Relaxed crystal structures

Cs2RuCl4F2 (I4/mmm), relaxed in r2SCAN+rVV10:
{"group": "I4/mmm", "cell": {"a": 6.978, "c": 10.025}, "sites": [["Cs", "4d", 0, 0.5, 0.25], ["Ru", "2a", 0, 0, 0], ["Cl", "8h", 0.2382, 0.2382, 0], ["F", "4e", 0, 0, 0.189]]}

RuCl2F2 (P21/c), relaxed in r2SCAN+rVV10:
{"group": "P2_1/c", "cell": {"a": 7.293, "b": 5.34, "c": 5.365, "beta": 111.03}, "sites": [["Ru", "2a", 0, 0, 0], ["F", "4e", 0.0086, 0.3333, 0.1716], ["Cl", "4e", 0.327, 0.9871, 0.1657]]}

RuCl2F2 (Pbam), relaxed in r2SCAN+rVV10:
{"group": "Pbam", "cell": {"a": 4.996, "b": 9.951, "c": 3.499}, "sites": [["Ru", "2a", 0, 0, 0], ["F", "4g", 0.2723, 0.1276, 0], ["Cl", "4h", 0.2155, 0.8838, 0.5]]}

RuCl2F2 (P21/c), relaxed in r2SCAN+rVV10:
{"group": "P2_1/c", "cell": {"a": 6.183, "b": 5.551, "c": 6.089, "beta": 123.08}, "sites": [["Ru", "2a", 0, 0, 0], ["Cl", "4e", 0.1815, 0.3408, 0.2728], ["F", "4e", 0.3089, 0.8405, 0.2184]]}

Ru2ClF5 (C2), relaxed in r2SCAN+rVV10:
{"group": "C2", "cell": {"a": 9.159, "b": 4.986, "c": 5.536, "beta": 122.14}, "sites": [["Ru", "4c", 0.7454, 0, 0.7452], ["Cl", "2a", 0, 0.7943, 0], ["F", "2b", 0, 0.6551, 0.5], ["F", "4c", 0.8282, 0.309, 1.0207], ["F", "4c", 0.6679, 0.6942, 0.4717]]}
